Relaxed surfaces of GeFe8Co2 (P-1)

Miller indices refer to the conventional cell with roughly a = 4.8 Å, b = 4.8 Å, c = 6.2 Å, alpha = 69.8°, beta = 78.0°, gamma = 84.8°. A slab's termination, or an adsorbate's site, needn't be the most stable one. Unless it was free, the lattice is the bulk crystal's, which may come from another functional.

A (111) slab (6 Co, 24 Fe and 3 Ge atoms, net moment 77.4 μB), relaxed in r2SCAN with the first 13 atoms held:
33
Lattice="6.3815 0 0 -2.5763 5.8742 0 0 0 24.0595" pbc="T T F"
Fe 1.229 4.775 10.121
Fe 5.681 0.453 10.504
Fe 1.255 1.96 10.772
Fe 3.131 3.513 11.155
Fe -1.347 5.083 11.378
Fe 3.174 0.718 11.746
Co 5.024 2.242 12.04
Ge 0.578 3.798 12.355
Co 2.514 5.353 12.67
Fe 0.559 1.003 12.964
Fe 2.504 2.512 13.333
Fe 4.408 4.083 13.555
Fe -0.098 5.635 13.938
Fe 2.467 1.046 7.173
Fe 4.363 2.547 7.43
Fe -0.071 4.188 7.76
Fe 1.8 5.757 7.966
Fe -0.005 1.431 8.313
Co 1.844 2.939 8.592
Ge 3.775 4.533 8.858
Co 1.901 0.163 9.25
Fe 3.754 1.685 9.552
Fe -0.692 3.217 9.882
Fe 4.436 1.276 14.228
Fe -0.057 2.821 14.558
Fe 1.852 4.396 14.804
Fe 6.373 0.009 15.241
Co 1.828 1.557 15.476
Ge 3.743 3.163 15.879
Co -0.597 4.621 16.035
Fe 3.728 0.314 16.329
Fe -0.589 1.95 16.668
Fe 1.327 3.457 16.882

A (2-10) slab (12 Co, 48 Fe and 6 Ge atoms, net moment 153.9 μB), relaxed in r2SCAN:
66
Lattice="6.2457 0 0 2 10.1179 0 0 0 26.4913" pbc="T T F"
Fe 5.936 6.104 7.191
Fe 3.972 4.102 7.503
Fe 3.895 8.078 7.644
Fe 1.892 2.071 7.835
Co 1.976 6.048 8.073
Ge 2.016 10.114 8.157
Co 6.273 4.059 8.373
Fe 6.263 8.159 8.509
Fe 4.293 1.857 8.598
Fe 4.287 6.078 8.874
Fe 4.357 10.072 9.073
Fe 2.312 3.981 9.212
Fe 2.347 7.988 9.465
Fe 6.585 1.989 9.628
Fe 6.621 5.981 9.811
Co 6.618 10.031 10.022
Ge 4.618 3.932 10.217
Co 4.674 7.998 10.344
Fe 2.659 1.917 10.558
Fe 2.657 5.896 10.775
Fe 2.66 10.018 10.912
Fe 6.952 3.904 11.15
Fe 6.922 7.952 11.285
Fe 4.979 1.818 11.506
Fe 4.969 5.96 11.668
Fe 4.991 9.92 11.83
Co 2.972 3.854 12.064
Ge 3.004 7.908 12.243
Co 1.041 1.816 12.37
Fe 7.263 5.884 12.623
Fe 7.287 9.846 12.782
Fe 5.275 3.855 12.95
Fe 5.333 7.859 13.184
Fe 3.302 1.772 13.307
Fe 3.36 5.776 13.541
Fe 3.348 9.902 13.709
Fe 1.372 3.747 13.869
Co 7.594 7.815 14.121
Ge 5.631 1.723 14.249
Co 5.663 5.777 14.428
Fe 5.644 9.829 14.661
Fe 3.666 3.671 14.823
Fe 3.656 7.813 14.985
Fe 1.713 1.679 15.207
Fe 1.683 5.727 15.341
Fe 7.975 9.731 15.579
Fe 5.978 3.735 15.716
Fe 5.976 7.714 15.934
Co 3.961 1.633 16.148
Ge 4.017 5.699 16.274
Co 4.017 9.718 16.469
Fe 2.014 3.65 16.681
Fe 2.05 7.642 16.863
Fe 6.288 1.643 17.026
Fe 6.323 5.65 17.279
Fe 6.278 9.677 17.419
Fe 4.348 3.553 17.618
Fe 4.342 7.774 17.894
Fe 2.372 1.472 17.983
Co 2.362 5.572 18.119
Ge 2.374 9.635 18.335
Co 6.659 3.583 18.418
Fe 6.744 7.559 18.656
Fe 4.74 1.553 18.848
Fe 4.663 5.529 18.989
Fe 2.699 3.527 19.3

A (1-11) slab (8 Co, 32 Fe and 4 Ge atoms, net moment 102.5 μB), relaxed in r2SCAN:
44
Lattice="6.999 0 0 1.175 6.907 0 0 0 24.5939" pbc="T T F"
Fe 2.391 0.897 7.218
Fe 2.399 5.586 7.437
Co 1.278 3.379 7.733
Fe 7.045 1.212 7.838
Fe 7.085 5.932 8.073
Ge 5.812 3.738 8.202
Fe 4.647 1.51 8.515
Fe 4.674 6.201 8.705
Co 3.492 4.099 9.026
Fe 2.369 1.973 9.287
Fe 2.362 6.716 9.55
Fe 1.218 4.517 9.78
Fe 7.023 2.336 10.029
Co 5.878 0.172 10.205
Fe 5.881 4.934 10.481
Fe 4.706 2.767 10.706
Ge 3.528 0.54 10.963
Fe 3.532 5.249 11.204
Fe 2.352 3.099 11.457
Co 1.169 0.974 11.716
Fe 1.208 5.73 11.918
Fe 7.026 3.546 12.197
Fe 5.885 1.328 12.397
Fe 5.879 6.05 12.676
Co 4.742 3.899 12.878
Fe 3.56 1.774 13.137
Fe 3.555 6.531 13.389
Ge 2.384 4.333 13.631
Fe 1.206 2.107 13.887
Fe 1.206 6.847 14.113
Co 7.033 4.702 14.389
Fe 5.888 2.538 14.565
Fe 4.694 0.356 14.814
Fe 4.725 5.065 15.044
Fe 3.543 2.9 15.307
Co 2.42 0.774 15.568
Fe 2.412 5.58 15.889
Fe 1.265 3.363 16.079
Ge 7.098 1.135 16.392
Fe 7 5.849 16.521
Fe 5.865 3.662 16.756
Co 4.633 1.494 16.861
Fe 4.688 6.195 17.157
Fe 3.521 3.976 17.376

A (110) slab (8 Co, 32 Fe and 4 Ge atoms, net moment 101.7 μB), relaxed in r2SCAN with the first 16 atoms held:
44
Lattice="6.2457 0 0 -0.6155 6.3517 0 0 0 26.7888" pbc="T T F"
Fe 2.98 0.966 11.192
Co 5.281 1.809 11.438
Fe 1.3 2.688 11.731
Ge 3.63 3.594 12.035
Fe -0.286 4.499 12.339
Co 1.979 5.379 12.632
Fe 4.28 6.221 12.878
Fe 0.991 0.73 13.229
Fe 3.287 1.626 13.56
Fe 5.594 2.525 13.755
Fe 1.645 3.42 14.086
Fe 3.985 4.282 14.437
Co 0.04 5.124 14.683
Fe 2.305 6.003 14.976
Ge 5.251 0.557 15.28
Fe 1.335 1.463 15.584
Fe 0.647 1.412 7.216
Fe 3.015 2.312 7.386
Fe 5.309 3.284 7.65
Fe 1.377 4.02 7.942
Co 3.694 4.873 8.274
Fe -0.333 5.706 8.537
Ge 2.596 0.224 8.711
Fe 4.932 1.168 8.96
Co 0.978 2.072 9.4
Fe 3.284 2.92 9.635
Fe 5.62 3.77 10.001
Fe 1.667 4.67 10.313
Fe 3.977 5.574 10.518
Fe 0.638 0.113 10.849
Co 3.61 2.341 15.886
Fe 5.916 3.183 16.142
Fe 1.989 4.045 16.475
Fe 4.276 4.926 16.758
Fe 0.345 5.826 16.997
Fe 3.273 0.374 17.317
Fe 5.631 1.272 17.783
Co 1.701 2.102 17.965
Fe 3.932 3.001 18.219
Ge 0.017 3.773 18.64
Fe 2.298 4.758 18.801
Co 4.592 5.563 18.948
Fe 1.222 0.105 19.297
Fe 3.655 0.857 19.565

A (101) slab (12 Co, 48 Fe and 6 Ge atoms, net moment 152.9 μB), relaxed in r2SCAN:
66
Lattice="4.7303 0 0 -1.3354 13.58 0 0 0 26.1636" pbc="T T F"
Ge -0.008 0.133 7.175
Co 0.506 4.803 7.616
Co 2.176 11.621 7.596
Fe 3.994 2.653 7.848
Fe 0.923 9.561 7.792
Fe 2.463 0.611 8.109
Fe -0.329 7.349 8.162
Fe 3.044 5.275 8.523
Fe -0.036 12.038 8.498
Fe 1.751 3.178 8.846
Fe 3.409 9.92 8.779
Fe 2.129 7.842 9.179
Fe 0.426 1.143 9.348
Fe 0.822 5.815 9.621
Fe 2.488 12.651 9.613
Fe 4.314 3.7 10
Fe 1.304 10.489 9.964
Fe -0.046 8.418 10.31
Fe 2.962 1.65 10.371
Co 3.433 6.385 10.689
Co 0.387 13.181 10.706
Ge 2.133 4.282 11.119
Ge -0.895 11.061 11.059
Co 2.54 8.958 11.407
Co 0.834 2.2 11.488
Fe 4.327 0.145 11.824
Fe 1.307 6.926 11.802
Fe 1.644 11.655 12.14
Fe -0.063 4.869 12.175
Fe 0.441 9.518 12.535
Fe 3.46 2.751 12.607
Fe 3.855 7.461 12.843
Fe 2.15 0.678 12.878
Fe 2.563 5.396 13.32
Fe -0.462 12.18 13.286
Fe 1.248 3.339 13.629
Fe 2.958 10.106 13.557
Fe 0.044 1.202 14.024
Fe 1.751 7.988 13.989
Fe 2.091 12.712 14.339
Fe 0.382 5.931 14.362
Co 0.855 10.657 14.675
Co 3.878 3.9 14.756
Ge -0.445 8.575 15.044
Ge 2.583 1.797 15.105
Co 2.986 6.473 15.475
Co -0.034 13.256 15.458
Fe 3.456 11.208 15.792
Fe 1.735 4.439 15.853
Fe 0.384 2.368 16.2
Fe 2.105 9.158 16.163
Fe 0.866 7.042 16.543
Fe 3.931 0.207 16.551
Fe 1.263 11.714 16.816
Fe -0.441 5.016 16.984
Fe -0.062 9.679 17.318
Fe 3.01 2.937 17.384
Fe 3.374 7.582 17.641
Fe 1.724 0.82 17.666
Fe 2.017 5.509 18.002
Fe -0.775 12.246 18.055
Fe 2.425 10.205 18.315
Fe 0.765 3.296 18.371
Co 1.183 8.054 18.548
Co 4.242 1.236 18.567
Ge 1.696 12.725 18.989

A (122) slab (10 Co, 40 Fe and 5 Ge atoms, net moment 129.2 μB), relaxed in r2SCAN:
55
Lattice="6.4143 0 0 -3.1987 9.6845 0 0 0 24.2842" pbc="T T F"
Co 1.93 7.463 7.223
Fe -1.961 6.219 7.336
Fe 0.644 5.144 7.505
Fe 3.164 3.709 7.699
Fe -0.599 2.501 7.902
Ge 1.908 1.231 7.99
Fe 1.167 9.608 8.137
Fe -2.557 8.516 8.236
Fe 0.001 7.17 8.559
Fe 2.553 5.859 8.742
Co -1.296 4.554 8.882
Co 1.264 3.378 9.115
Fe 3.857 2.059 9.33
Fe -0.06 0.802 9.502
Fe -0.673 9.226 9.736
Fe 1.932 8.01 9.893
Ge -1.935 6.72 10.093
Fe 0.603 5.429 10.26
Fe 3.195 4.183 10.427
Fe -0.636 2.933 10.632
Fe 1.862 1.674 10.796
Co 4.462 0.354 10.997
Co -2.593 8.84 11.205
Fe 0.014 7.534 11.425
Fe 2.518 6.261 11.581
Fe -1.304 4.978 11.803
Fe 1.277 3.768 11.976
Ge 3.821 2.489 12.142
Fe -0.048 1.209 12.308
Fe -0.667 9.683 12.482
Fe 1.926 8.4 12.703
Fe -1.984 7.128 12.86
Co 0.623 5.821 13.079
Co 3.181 4.623 13.288
Fe -0.634 3.303 13.488
Fe 1.864 2.044 13.652
Fe 4.448 0.794 13.858
Fe -2.574 9.233 14.025
Ge -0.036 7.942 14.191
Fe 2.512 6.651 14.391
Fe -1.298 5.436 14.549
Fe 1.289 4.175 14.783
Fe 3.785 2.918 14.954
Co -0.036 1.599 15.169
Co 2.525 0.423 15.403
Fe 1.891 8.803 15.542
Fe -1.971 7.492 15.725
Fe 0.586 6.146 16.048
Fe 3.277 5.053 16.147
Ge -0.679 3.746 16.294
Fe 1.827 2.476 16.382
Fe 4.479 1.269 16.585
Fe -2.614 9.518 16.779
Fe -0.01 8.443 16.948
Co 2.514 7.199 17.061

A (-111) slab (8 Co, 32 Fe and 4 Ge atoms, net moment 101.9 μB), relaxed in r2SCAN with the first 16 atoms held:
44
Lattice="6.4143 0 0 1.2582 6.8924 0 0 0 25.4997" pbc="T T F"
Fe 4.462 3.903 10.724
Fe 2.544 5.51 11.012
Co 5.767 0.113 11.313
Fe 3.865 1.634 11.558
Ge 1.911 3.201 11.809
Fe 6.37 4.769 12.06
Co 4.469 6.289 12.305
Fe 1.277 0.892 12.606
Fe 5.774 2.499 12.894
Fe 3.861 4.071 13.133
Fe 1.871 5.533 13.396
Fe 5.115 0.212 13.636
Fe 3.197 1.819 13.923
Co 1.263 3.314 14.225
Fe 5.776 4.835 14.47
Ge 3.821 6.402 14.721
Fe 3.197 3.003 7.24
Fe 1.262 4.573 7.386
Fe 5.586 6.055 7.668
Fe 2.426 0.708 7.851
Fe 0.601 2.38 8.098
Co 5.125 3.839 8.421
Fe 3.242 5.314 8.64
Ge 0.032 0.006 8.815
Fe 4.466 1.549 9.019
Co 2.558 3.084 9.419
Fe 7.047 4.612 9.693
Fe 5.12 6.202 9.992
Fe 1.936 0.867 10.216
Fe 6.364 2.337 10.458
Fe 0.616 1.084 14.99
Co 5.12 2.602 15.224
Fe 3.187 4.083 15.52
Fe 1.267 5.688 15.768
Fe 4.521 0.389 16.032
Fe 2.502 1.88 16.431
Fe 7 3.435 16.582
Fe 5.088 5.047 16.882
Co 3.158 6.495 17.079
Fe 6.457 1.086 17.392
Ge 4.625 2.758 17.681
Fe 2.59 4.294 17.804
Co 7.062 5.789 17.974
Fe 3.85 0.397 18.264

A (112) slab (8 Co, 32 Fe and 4 Ge atoms, net moment 102.3 μB), relaxed in r2SCAN with the first 16 atoms held:
44
Lattice="6.3815 0 0 0.6265 7.4101 0 0 0 24.7412" pbc="T T F"
Fe 6.333 6.614 10.531
Fe 1.881 5.106 10.728
Fe 3.8 3.554 11.016
Co 5.717 2.028 11.26
Fe 1.229 0.492 11.456
Fe 3.757 6.305 11.787
Co 5.651 4.768 11.982
Fe 1.186 3.243 12.227
Fe 3.105 1.691 12.514
Fe 5.035 0.183 12.712
Ge 1.205 6.001 12.982
Fe 3.13 4.409 13.253
Fe 5.06 2.901 13.45
Fe 0.597 1.349 13.738
Co 3.141 7.234 13.982
Fe 5.034 5.697 14.178
Fe 3.115 6.116 7.177
Fe 5.012 4.629 7.341
Ge 0.571 3.074 7.575
Fe 2.438 1.398 7.832
Fe 5.039 7.292 8.007
Fe 0.628 5.763 8.325
Co 2.554 4.211 8.534
Fe 4.443 2.674 8.693
Fe 6.356 1.061 8.997
Co 2.48 6.983 9.268
Fe 4.393 5.45 9.521
Fe 6.299 3.888 9.821
Fe 1.85 2.375 9.977
Ge 3.796 0.816 10.275
Fe 0.559 4.09 14.497
Co 2.461 2.567 14.728
Fe 4.374 1.023 14.951
Fe 6.929 6.889 15.209
Fe 2.469 5.374 15.423
Ge 4.377 3.853 15.8
Fe 6.271 2.246 16.036
Fe 1.849 0.706 16.215
Fe 4.403 6.526 16.468
Co 6.417 4.992 16.632
Fe 1.874 3.458 16.861
Fe 3.845 1.741 17.191
Co 5.731 0.245 17.251
Fe 1.843 6.154 17.569
